Relaxed structures from a DFT study of the fcc Cu(001) / 15.6 O atoms per nm² / fcc Cu(001) junction

They can include metastable forms and reference structures, such as a clean host or a free molecule. Learned potentials proposed many of the starting structures, and made any amorphous part.

One of the parted halves (Cu62O5), relaxed in r2SCAN with the first 27 atoms held:
67
Lattice="7.5851 0 0 0 7.5851 0 0 0 39" pbc="T T F"
Cu 0.134 0.759 27.696
Cu 2.662 0.759 27.696
Cu 5.191 0.759 27.696
Cu 0.134 3.288 27.696
Cu 2.662 3.288 27.696
Cu 5.191 3.288 27.696
Cu 0.134 5.816 27.696
Cu 2.662 5.816 27.696
Cu 5.191 5.816 27.696
Cu 1.398 2.024 29.484
Cu 3.926 2.024 29.484
Cu 6.455 2.024 29.484
Cu 1.398 4.552 29.484
Cu 3.926 4.552 29.484
Cu 6.455 4.552 29.484
Cu 1.398 7.08 29.484
Cu 3.926 7.08 29.484
Cu 6.455 7.08 29.484
Cu 0.134 0.759 31.272
Cu 2.662 0.759 31.272
Cu 5.191 0.759 31.272
Cu 0.134 3.288 31.272
Cu 2.662 3.288 31.272
Cu 5.191 3.288 31.272
Cu 0.134 5.816 31.272
Cu 2.662 5.816 31.272
Cu 5.191 5.816 31.272
O 3.311 4.387 19.5
O 0.067 5.743 19.472
Cu 5.928 6.129 20.027
Cu 2.235 3.063 20.101
O 4.336 7.084 20.058
Cu 0.555 7.382 20.087
Cu 4.789 3.582 20.152
Cu 7.403 4.073 20.17
Cu 2.887 0.59 20.342
O 1.278 1.498 20.348
Cu 5.41 0.979 20.351
O 6.323 2.569 20.372
Cu 2.531 5.687 20.626
Cu 1.386 1.961 22.314
Cu 3.915 2.02 22.273
Cu 6.467 2.149 22.33
Cu 1.307 4.468 22.317
Cu 6.351 4.695 22.335
Cu 4.027 7.009 22.283
Cu 6.555 7.178 22.303
Cu 3.861 4.507 22.366
Cu 1.472 6.992 22.385
Cu 2.707 0.735 24.093
Cu 0.152 0.779 24.109
Cu 5.216 0.788 24.074
Cu 2.628 3.232 24.105
Cu 0.112 3.294 24.116
Cu 5.162 3.307 24.109
Cu 0.125 5.823 24.106
Cu 2.673 5.78 24.104
Cu 5.19 5.85 24.123
Cu 1.399 2.012 25.912
Cu 3.93 2.018 25.907
Cu 6.449 2.032 25.905
Cu 1.393 4.547 25.898
Cu 3.915 4.546 25.902
Cu 6.448 4.56 25.907
Cu 1.407 7.076 25.891
Cu 3.936 7.083 25.9
Cu 6.461 7.094 25.907

One of the parted halves (Cu71O5), relaxed in r2SCAN with the first 27 atoms held:
76
Lattice="7.5851 0 0 0 7.5851 0 0 0 39" pbc="T T F"
Cu 1.264 1.264 6.5
Cu 3.793 1.264 6.5
Cu 6.321 1.264 6.5
Cu 1.264 3.793 6.5
Cu 3.793 3.793 6.5
Cu 6.321 3.793 6.5
Cu 1.264 6.321 6.5
Cu 3.793 6.321 6.5
Cu 6.321 6.321 6.5
Cu 0 0 8.288
Cu 2.528 0 8.288
Cu 5.057 0 8.288
Cu 0 2.528 8.288
Cu 2.528 2.528 8.288
Cu 5.057 2.528 8.288
Cu 0 5.057 8.288
Cu 2.528 5.057 8.288
Cu 5.057 5.057 8.288
Cu 1.264 1.264 10.076
Cu 3.793 1.264 10.076
Cu 6.321 1.264 10.076
Cu 1.264 3.793 10.076
Cu 3.793 3.793 10.076
Cu 6.321 3.793 10.076
Cu 1.264 6.321 10.076
Cu 3.793 6.321 10.076
Cu 6.321 6.321 10.076
Cu 0 0 11.872
Cu 2.528 0.003 11.873
Cu 5.056 0.005 11.868
Cu 0.003 2.526 11.868
Cu 2.529 2.53 11.869
Cu 5.057 2.53 11.871
Cu 2.526 5.054 11.87
Cu 5.059 5.055 11.866
Cu 7.583 5.052 11.873
Cu 1.258 6.315 13.649
Cu 3.794 6.321 13.645
Cu 1.267 1.264 13.665
Cu 3.795 1.275 13.662
Cu 6.324 1.265 13.663
Cu 1.261 3.786 13.669
Cu 3.796 3.802 13.661
Cu 6.324 3.785 13.661
Cu 6.313 6.321 13.654
Cu 5.048 0.014 15.448
Cu 7.574 5.04 15.449
Cu 2.529 7.58 15.433
Cu 0.011 2.496 15.476
Cu 2.545 2.545 15.453
Cu 5.078 2.547 15.466
Cu 2.517 5.063 15.453
Cu 5.049 5.072 15.456
Cu 7.575 7.572 15.451
Cu 1.329 1.201 17.217
Cu 3.829 1.335 17.214
Cu 6.365 3.794 17.228
Cu 3.805 3.861 17.242
Cu 1.228 6.295 17.199
Cu 6.306 6.294 17.214
Cu 3.713 6.394 17.237
Cu 6.316 1.224 17.281
Cu 1.28 3.731 17.266
O 5.807 7.028 18.945
Cu 0.151 2.228 19.002
Cu 2.558 2.499 19.007
Cu 5.189 2.645 19.026
O 0.867 6.103 19.134
Cu 2.394 5.06 19.223
Cu 4.932 5.425 19.207
Cu 4.335 0.356 19.48
Cu 1.715 0.083 19.579
Cu 7.386 4.653 19.552
O 3.828 4.021 19.663
O 6.639 3.132 20.181
O 2.955 1.17 20.317

One of the parted halves (Cu54O4), relaxed in r2SCAN with the first 27 atoms held:
58
Lattice="7.5851 0 0 0 7.5851 0 0 0 39" pbc="T T F"
Cu 0.134 0.759 27.696
Cu 2.662 0.759 27.696
Cu 5.191 0.759 27.696
Cu 0.134 3.288 27.696
Cu 2.662 3.288 27.696
Cu 5.191 3.288 27.696
Cu 0.134 5.816 27.696
Cu 2.662 5.816 27.696
Cu 5.191 5.816 27.696
Cu 1.398 2.024 29.484
Cu 3.926 2.024 29.484
Cu 6.455 2.024 29.484
Cu 1.398 4.552 29.484
Cu 3.926 4.552 29.484
Cu 6.455 4.552 29.484
Cu 1.398 7.08 29.484
Cu 3.926 7.08 29.484
Cu 6.455 7.08 29.484
Cu 0.134 0.759 31.272
Cu 2.662 0.759 31.272
Cu 5.191 0.759 31.272
Cu 0.134 3.288 31.272
Cu 2.662 3.288 31.272
Cu 5.191 3.288 31.272
Cu 0.134 5.816 31.272
Cu 2.662 5.816 31.272
Cu 5.191 5.816 31.272
O 5.369 0.664 21.415
O 2.756 5.643 21.417
O 0.044 3.377 21.477
Cu 4.099 6.91 21.609
O 2.596 0.827 21.915
Cu 1.311 2.108 21.945
Cu 6.413 2.047 22.21
Cu 1.373 4.593 22.203
Cu 3.999 2.076 22.369
Cu 3.944 4.521 22.379
Cu 6.407 4.598 22.388
Cu 1.348 7.009 22.37
Cu 6.489 7.061 22.378
Cu 2.684 0.739 24.095
Cu 0.152 0.783 24.084
Cu 2.637 3.27 24.085
Cu 5.194 3.298 24.118
Cu 0.124 5.812 24.117
Cu 5.162 5.845 24.095
Cu 5.216 0.777 24.174
Cu 0.146 3.274 24.152
Cu 2.646 5.791 24.173
Cu 1.409 2.012 25.897
Cu 3.919 2.026 25.894
Cu 6.466 2.032 25.908
Cu 1.389 4.54 25.908
Cu 3.924 4.55 25.905
Cu 6.448 4.56 25.908
Cu 1.397 7.087 25.894
Cu 3.928 7.08 25.899
Cu 6.458 7.082 25.904

One of the parted halves (Cu71O6), relaxed in r2SCAN with the first 27 atoms held:
77
Lattice="7.5851 0 0 0 7.5851 0 0 0 39" pbc="T T F"
Cu 1.264 1.264 6.5
Cu 3.793 1.264 6.5
Cu 6.321 1.264 6.5
Cu 1.264 3.793 6.5
Cu 3.793 3.793 6.5
Cu 6.321 3.793 6.5
Cu 1.264 6.321 6.5
Cu 3.793 6.321 6.5
Cu 6.321 6.321 6.5
Cu 0 0 8.288
Cu 2.528 0 8.288
Cu 5.057 0 8.288
Cu 0 2.528 8.288
Cu 2.528 2.528 8.288
Cu 5.057 2.528 8.288
Cu 0 5.057 8.288
Cu 2.528 5.057 8.288
Cu 5.057 5.057 8.288
Cu 1.264 1.264 10.076
Cu 3.793 1.264 10.076
Cu 6.321 1.264 10.076
Cu 1.264 3.793 10.076
Cu 3.793 3.793 10.076
Cu 6.321 3.793 10.076
Cu 1.264 6.321 10.076
Cu 3.793 6.321 10.076
Cu 6.321 6.321 10.076
Cu 0.001 0.001 11.877
Cu 2.527 0 11.872
Cu 5.056 0.001 11.872
Cu 0 2.527 11.872
Cu 2.529 2.529 11.867
Cu 5.056 2.528 11.865
Cu 0.002 5.057 11.872
Cu 2.529 5.057 11.865
Cu 5.055 5.056 11.866
Cu 1.269 1.269 13.663
Cu 3.792 1.267 13.656
Cu 6.316 1.268 13.662
Cu 1.268 3.792 13.656
Cu 3.794 3.794 13.658
Cu 6.316 3.794 13.654
Cu 1.268 6.316 13.661
Cu 3.794 6.316 13.654
Cu 6.316 6.316 13.656
Cu 0.004 0.003 15.429
Cu 2.539 0.001 15.45
Cu 0.002 2.54 15.45
Cu 2.529 2.529 15.463
Cu 5.053 2.54 15.453
Cu 7.576 5.041 15.453
Cu 2.539 5.054 15.453
Cu 5.057 5.057 15.473
Cu 5.041 7.576 15.452
Cu 6.323 1.273 17.14
Cu 1.272 6.324 17.142
Cu 3.773 1.257 17.243
Cu 1.258 3.773 17.243
Cu 3.788 3.788 17.224
Cu 6.323 6.324 17.192
Cu 1.28 1.28 17.266
Cu 6.327 3.792 17.319
Cu 3.792 6.327 17.319
O 6.394 1.293 19.037
Cu 2.496 2.495 19.04
O 1.294 6.394 19.038
O 6.294 6.294 19.137
Cu 5.028 5.028 19.24
Cu 2.516 0.085 19.345
Cu 0.086 2.513 19.345
Cu 5.067 2.56 19.286
Cu 2.56 5.066 19.286
Cu 7.506 4.985 19.603
Cu 4.988 7.506 19.605
O 3.837 3.836 19.858
O 3.724 1.154 20.139
O 1.154 3.722 20.138

One of the parted halves (Cu54O3), relaxed in r2SCAN with the first 27 atoms held:
57
Lattice="7.5851 0 0 0 7.5851 0 0 0 39" pbc="T T F"
Cu 0.134 0.759 27.696
Cu 2.662 0.759 27.696
Cu 5.191 0.759 27.696
Cu 0.134 3.288 27.696
Cu 2.662 3.288 27.696
Cu 5.191 3.288 27.696
Cu 0.134 5.816 27.696
Cu 2.662 5.816 27.696
Cu 5.191 5.816 27.696
Cu 1.398 2.024 29.484
Cu 3.926 2.024 29.484
Cu 6.455 2.024 29.484
Cu 1.398 4.552 29.484
Cu 3.926 4.552 29.484
Cu 6.455 4.552 29.484
Cu 1.398 7.08 29.484
Cu 3.926 7.08 29.484
Cu 6.455 7.08 29.484
Cu 0.134 0.759 31.272
Cu 2.662 0.759 31.272
Cu 5.191 0.759 31.272
Cu 0.134 3.288 31.272
Cu 2.662 3.288 31.272
Cu 5.191 3.288 31.272
Cu 0.134 5.816 31.272
Cu 2.662 5.816 31.272
Cu 5.191 5.816 31.272
O 2.662 0.759 21.536
O 0.133 3.288 21.535
O 5.19 5.815 21.535
Cu 1.398 2.024 22.099
Cu 6.454 4.552 22.108
Cu 3.925 7.079 22.101
Cu 3.943 2.039 22.36
Cu 6.438 2.008 22.36
Cu 3.909 4.536 22.361
Cu 1.414 4.568 22.36
Cu 1.38 7.065 22.36
Cu 6.47 7.096 22.359
Cu 0.136 0.763 24.085
Cu 5.188 0.756 24.085
Cu 2.659 3.284 24.085
Cu 5.193 3.29 24.085
Cu 0.131 5.814 24.085
Cu 2.664 5.819 24.085
Cu 2.662 0.759 24.177
Cu 0.133 3.288 24.178
Cu 5.19 5.816 24.178
Cu 1.398 2.024 25.905
Cu 3.931 2.029 25.901
Cu 6.45 2.018 25.902
Cu 3.921 4.546 25.901
Cu 1.403 4.558 25.901
Cu 6.455 4.552 25.905
Cu 1.393 7.075 25.901
Cu 3.926 7.08 25.905
Cu 6.459 7.086 25.902

One of the parted halves (Cu71O5), relaxed in r2SCAN with the first 27 atoms held:
76
Lattice="7.5851 0 0 0 7.5851 0 0 0 39" pbc="T T F"
Cu 1.264 1.264 6.5
Cu 3.793 1.264 6.5
Cu 6.321 1.264 6.5
Cu 1.264 3.793 6.5
Cu 3.793 3.793 6.5
Cu 6.321 3.793 6.5
Cu 1.264 6.321 6.5
Cu 3.793 6.321 6.5
Cu 6.321 6.321 6.5
Cu 0 0 8.288
Cu 2.528 0 8.288
Cu 5.057 0 8.288
Cu 0 2.528 8.288
Cu 2.528 2.528 8.288
Cu 5.057 2.528 8.288
Cu 0 5.057 8.288
Cu 2.528 5.057 8.288
Cu 5.057 5.057 8.288
Cu 1.264 1.264 10.076
Cu 3.793 1.264 10.076
Cu 6.321 1.264 10.076
Cu 1.264 3.793 10.076
Cu 3.793 3.793 10.076
Cu 6.321 3.793 10.076
Cu 1.264 6.321 10.076
Cu 3.793 6.321 10.076
Cu 6.321 6.321 10.076
Cu 0.001 0 11.874
Cu 5.056 -0.001 11.872
Cu 0.006 2.531 11.869
Cu 2.529 2.529 11.875
Cu 5.057 2.528 11.868
Cu 2.527 5.055 11.87
Cu 5.052 5.056 11.866
Cu 7.584 5.058 11.866
Cu 2.528 7.582 11.872
Cu 1.27 1.264 13.665
Cu 3.804 1.261 13.656
Cu 6.33 1.272 13.655
Cu 1.26 3.802 13.667
Cu 3.797 3.791 13.667
Cu 6.319 3.798 13.65
Cu 1.253 6.315 13.663
Cu 3.788 6.31 13.664
Cu 6.312 6.318 13.655
Cu 2.566 2.524 15.436
Cu 0.008 2.558 15.449
Cu 2.535 7.558 15.438
Cu 5.067 7.584 15.447
Cu 7.575 0.003 15.455
Cu 5.097 2.532 15.474
Cu 2.489 5.045 15.472
Cu 5.038 5.044 15.467
Cu 7.544 5.074 15.484
Cu 1.353 1.275 17.132
Cu 3.878 1.212 17.207
Cu 1.264 3.763 17.227
Cu 3.678 6.261 17.217
Cu 6.249 6.365 17.237
Cu 6.407 1.297 17.253
Cu 3.777 3.743 17.251
Cu 6.32 3.853 17.312
Cu 1.17 6.356 17.295
Cu 2.617 2.238 19.046
Cu 2.389 5.068 18.968
O 6.835 1.55 19.189
O 5.722 6.583 19.154
Cu 5.213 2.418 19.267
Cu 4.845 4.961 19.297
Cu 0.806 0.537 19.401
Cu 4.062 7.395 19.413
Cu 0.187 3.131 19.48
Cu 7.321 5.715 19.512
O 3.862 3.526 19.825
O 2.516 0.499 19.985
O 0.998 4.602 20.158

One of the parted halves (Cu54O4), relaxed in r2SCAN with the first 27 atoms held:
58
Lattice="7.5851 0 0 0 7.5851 0 0 0 39" pbc="T T F"
Cu 0.134 0.759 27.696
Cu 2.662 0.759 27.696
Cu 5.191 0.759 27.696
Cu 0.134 3.288 27.696
Cu 2.662 3.288 27.696
Cu 5.191 3.288 27.696
Cu 0.134 5.816 27.696
Cu 2.662 5.816 27.696
Cu 5.191 5.816 27.696
Cu 1.398 2.024 29.484
Cu 3.926 2.024 29.484
Cu 6.455 2.024 29.484
Cu 1.398 4.552 29.484
Cu 3.926 4.552 29.484
Cu 6.455 4.552 29.484
Cu 1.398 7.08 29.484
Cu 3.926 7.08 29.484
Cu 6.455 7.08 29.484
Cu 0.134 0.759 31.272
Cu 2.662 0.759 31.272
Cu 5.191 0.759 31.272
Cu 0.134 3.288 31.272
Cu 2.662 3.288 31.272
Cu 5.191 3.288 31.272
Cu 0.134 5.816 31.272
Cu 2.662 5.816 31.272
Cu 5.191 5.816 31.272
O 2.567 0.585 21.41
O 7.539 3.192 21.408
O 5.28 5.906 21.476
Cu 1.225 1.854 21.592
O 2.727 3.355 21.911
Cu 4.012 4.637 21.945
Cu 6.496 4.575 22.207
Cu 3.95 7.122 22.196
Cu 3.976 1.952 22.368
Cu 6.424 2.004 22.377
Cu 1.326 4.603 22.368
Cu 1.379 7.052 22.378
Cu 6.501 7.126 22.387
Cu 0.16 0.787 24.096
Cu 5.2 0.755 24.115
Cu 2.642 3.268 24.095
Cu 5.173 3.312 24.082
Cu 0.131 5.826 24.116
Cu 2.687 5.799 24.083
Cu 2.679 0.734 24.173
Cu 0.109 3.305 24.174
Cu 5.178 5.802 24.151
Cu 1.397 2.023 25.899
Cu 3.927 2.031 25.893
Cu 6.451 2.025 25.904
Cu 3.916 4.541 25.897
Cu 1.406 4.554 25.893
Cu 6.443 4.56 25.908
Cu 1.4 7.078 25.904
Cu 3.936 7.069 25.908
Cu 6.462 7.088 25.908

One of the parted halves (Cu63O4), relaxed in r2SCAN with the first 27 atoms held:
67
Lattice="7.5851 0 0 0 7.5851 0 0 0 39" pbc="T T F"
Cu 1.264 1.264 6.5
Cu 3.793 1.264 6.5
Cu 6.321 1.264 6.5
Cu 1.264 3.793 6.5
Cu 3.793 3.793 6.5
Cu 6.321 3.793 6.5
Cu 1.264 6.321 6.5
Cu 3.793 6.321 6.5
Cu 6.321 6.321 6.5
Cu 0 0 8.288
Cu 2.528 0 8.288
Cu 5.057 0 8.288
Cu 0 2.528 8.288
Cu 2.528 2.528 8.288
Cu 5.057 2.528 8.288
Cu 0 5.057 8.288
Cu 2.528 5.057 8.288
Cu 5.057 5.057 8.288
Cu 1.264 1.264 10.076
Cu 3.793 1.264 10.076
Cu 6.321 1.264 10.076
Cu 1.264 3.793 10.076
Cu 3.793 3.793 10.076
Cu 6.321 3.793 10.076
Cu 1.264 6.321 10.076
Cu 3.793 6.321 10.076
Cu 6.321 6.321 10.076
Cu 2.525 0.001 11.869
Cu 0.002 2.53 11.859
Cu 2.529 2.53 11.869
Cu 5.054 2.53 11.876
Cu 0.002 5.057 11.869
Cu 2.531 5.059 11.864
Cu 5.057 5.053 11.869
Cu 0.003 7.583 11.876
Cu 5.054 7.582 11.868
Cu 1.256 1.278 13.657
Cu 3.79 1.267 13.66
Cu 6.314 1.257 13.654
Cu 1.276 3.805 13.666
Cu 3.783 3.791 13.671
Cu 6.335 3.784 13.657
Cu 1.264 6.311 13.672
Cu 3.792 6.32 13.667
Cu 6.324 6.318 13.66
Cu 2.51 0.025 15.39
Cu 0.014 2.542 15.413
Cu 5.082 5.038 15.39
Cu 7.573 0.008 15.451
Cu 2.507 2.543 15.484
Cu 5.064 2.516 15.45
Cu 0.015 5.035 15.484
Cu 2.549 5.077 15.472
Cu 5.03 7.557 15.47
Cu 6.277 1.221 17.183
Cu 3.809 1.285 17.188
Cu 3.871 3.734 17.202
Cu 6.342 6.338 17.188
Cu 1.207 6.4 17.201
Cu 1.247 1.228 17.361
Cu 6.285 3.776 17.358
Cu 1.182 3.711 17.618
O 2.467 4.994 17.624
Cu 3.963 6.491 17.987
O 7.5 2.444 18.094
O 2.62 0.174 18.17
O 5.231 5.148 18.169

One of the parted halves (Cu62O5), relaxed in r2SCAN with the first 27 atoms held:
67
Lattice="7.5851 0 0 0 7.5851 0 0 0 39" pbc="T T F"
Cu 0.134 0.759 27.696
Cu 2.662 0.759 27.696
Cu 5.191 0.759 27.696
Cu 0.134 3.288 27.696
Cu 2.662 3.288 27.696
Cu 5.191 3.288 27.696
Cu 0.134 5.816 27.696
Cu 2.662 5.816 27.696
Cu 5.191 5.816 27.696
Cu 1.398 2.024 29.484
Cu 3.926 2.024 29.484
Cu 6.455 2.024 29.484
Cu 1.398 4.552 29.484
Cu 3.926 4.552 29.484
Cu 6.455 4.552 29.484
Cu 1.398 7.08 29.484
Cu 3.926 7.08 29.484
Cu 6.455 7.08 29.484
Cu 0.134 0.759 31.272
Cu 2.662 0.759 31.272
Cu 5.191 0.759 31.272
Cu 0.134 3.288 31.272
Cu 2.662 3.288 31.272
Cu 5.191 3.288 31.272
Cu 0.134 5.816 31.272
Cu 2.662 5.816 31.272
Cu 5.191 5.816 31.272
O 3.933 5.565 19.097
O 6.131 1.744 19.464
Cu 2.882 4.353 19.94
Cu 2.892 6.856 19.86
Cu 7.161 0.163 20.091
Cu 5.405 5.707 20.148
Cu 7.472 2.751 20.159
O 1.527 0.35 20.383
Cu 2.823 1.828 20.355
Cu 5.022 3.128 20.539
Cu 4.905 0.674 20.554
O 1.525 3.367 20.699
O 7.078 5.918 20.889
Cu 6.49 4.474 22.206
Cu 1.393 7.153 22.231
Cu 3.99 4.535 22.291
Cu 1.465 4.634 22.264
Cu 3.874 7.034 22.323
Cu 6.427 1.989 22.369
Cu 1.362 2.068 22.408
Cu 6.375 7.083 22.365
Cu 3.949 1.995 22.469
Cu 5.189 0.707 24.141
Cu 0.13 0.753 24.113
Cu 2.628 0.751 24.127
Cu 0.13 3.325 24.104
Cu 2.666 3.321 24.123
Cu 5.221 3.311 24.116
Cu 0.16 5.822 24.08
Cu 2.645 5.821 24.076
Cu 5.19 5.786 24.114
Cu 1.392 2.035 25.902
Cu 3.929 2.022 25.885
Cu 6.455 2.023 25.901
Cu 1.399 4.56 25.91
Cu 3.925 4.555 25.908
Cu 6.465 4.559 25.908
Cu 1.393 7.08 25.914
Cu 3.914 7.069 25.907
Cu 6.462 7.067 25.905

One of the parted halves (Cu71O6), relaxed in r2SCAN with the first 27 atoms held:
77
Lattice="7.5851 0 0 0 7.5851 0 0 0 39" pbc="T T F"
Cu 1.264 1.264 6.5
Cu 3.793 1.264 6.5
Cu 6.321 1.264 6.5
Cu 1.264 3.793 6.5
Cu 3.793 3.793 6.5
Cu 6.321 3.793 6.5
Cu 1.264 6.321 6.5
Cu 3.793 6.321 6.5
Cu 6.321 6.321 6.5
Cu 0 0 8.288
Cu 2.528 0 8.288
Cu 5.057 0 8.288
Cu 0 2.528 8.288
Cu 2.528 2.528 8.288
Cu 5.057 2.528 8.288
Cu 0 5.057 8.288
Cu 2.528 5.057 8.288
Cu 5.057 5.057 8.288
Cu 1.264 1.264 10.076
Cu 3.793 1.264 10.076
Cu 6.321 1.264 10.076
Cu 1.264 3.793 10.076
Cu 3.793 3.793 10.076
Cu 6.321 3.793 10.076
Cu 1.264 6.321 10.076
Cu 3.793 6.321 10.076
Cu 6.321 6.321 10.076
Cu 0 0.001 11.876
Cu 5.055 0.001 11.871
Cu 2.528 2.528 11.866
Cu 5.055 2.528 11.864
Cu 7.584 2.527 11.871
Cu 0.001 5.056 11.872
Cu 2.527 5.056 11.864
Cu 5.054 5.055 11.865
Cu 2.526 7.584 11.872
Cu 1.268 1.268 13.661
Cu 3.79 1.267 13.654
Cu 6.314 1.267 13.66
Cu 1.266 3.791 13.655
Cu 3.791 3.793 13.657
Cu 6.315 3.793 13.652
Cu 1.266 6.315 13.66
Cu 3.792 6.316 13.652
Cu 6.315 6.316 13.654
Cu 0.003 0.003 15.427
Cu 2.537 0.001 15.449
Cu 0 2.538 15.448
Cu 7.574 5.039 15.449
Cu 5.038 7.576 15.448
Cu 2.527 2.527 15.462
Cu 5.052 2.538 15.45
Cu 2.536 5.053 15.452
Cu 5.054 5.056 15.469
Cu 6.321 1.269 17.137
Cu 1.268 6.321 17.14
Cu 3.772 1.257 17.242
Cu 1.256 3.771 17.242
Cu 3.788 3.789 17.22
Cu 6.32 6.323 17.185
Cu 1.279 1.279 17.268
Cu 6.326 3.791 17.315
Cu 3.79 6.327 17.314
O 6.401 1.298 19.033
Cu 2.499 2.5 19.039
O 1.299 6.405 19.036
O 6.297 6.299 19.129
Cu 5.029 5.034 19.23
Cu 2.524 0.09 19.346
Cu 0.091 2.52 19.346
Cu 5.074 2.565 19.282
Cu 2.562 5.074 19.281
Cu 7.509 4.992 19.597
Cu 4.995 7.513 19.604
O 3.84 3.841 19.85
O 3.731 1.159 20.14
O 1.157 3.73 20.137

One of the parted halves (Cu54O3), relaxed in r2SCAN with the first 27 atoms held:
57
Lattice="7.5851 0 0 0 7.5851 0 0 0 39" pbc="T T F"
Cu 0.134 0.759 27.696
Cu 2.662 0.759 27.696
Cu 5.191 0.759 27.696
Cu 0.134 3.288 27.696
Cu 2.662 3.288 27.696
Cu 5.191 3.288 27.696
Cu 0.134 5.816 27.696
Cu 2.662 5.816 27.696
Cu 5.191 5.816 27.696
Cu 1.398 2.024 29.484
Cu 3.926 2.024 29.484
Cu 6.455 2.024 29.484
Cu 1.398 4.552 29.484
Cu 3.926 4.552 29.484
Cu 6.455 4.552 29.484
Cu 1.398 7.08 29.484
Cu 3.926 7.08 29.484
Cu 6.455 7.08 29.484
Cu 0.134 0.759 31.272
Cu 2.662 0.759 31.272
Cu 5.191 0.759 31.272
Cu 0.134 3.288 31.272
Cu 2.662 3.288 31.272
Cu 5.191 3.288 31.272
Cu 0.134 5.816 31.272
Cu 2.662 5.816 31.272
Cu 5.191 5.816 31.272
O 2.662 0.759 21.534
O 0.133 3.289 21.534
O 5.19 5.816 21.534
Cu 1.398 2.024 22.092
Cu 6.454 4.551 22.103
Cu 3.925 7.079 22.105
Cu 3.943 2.039 22.359
Cu 6.438 2.007 22.36
Cu 3.909 4.536 22.361
Cu 1.414 4.568 22.36
Cu 1.379 7.065 22.359
Cu 6.47 7.096 22.359
Cu 0.136 0.763 24.084
Cu 5.188 0.756 24.085
Cu 2.659 3.284 24.084
Cu 5.193 3.291 24.085
Cu 0.131 5.813 24.085
Cu 2.664 5.819 24.085
Cu 2.662 0.759 24.177
Cu 0.133 3.288 24.177
Cu 5.19 5.816 24.178
Cu 1.398 2.023 25.905
Cu 3.931 2.03 25.901
Cu 6.45 2.018 25.901
Cu 3.921 4.546 25.901
Cu 1.403 4.558 25.901
Cu 6.455 4.552 25.905
Cu 1.393 7.075 25.901
Cu 3.926 7.08 25.905
Cu 6.46 7.086 25.901
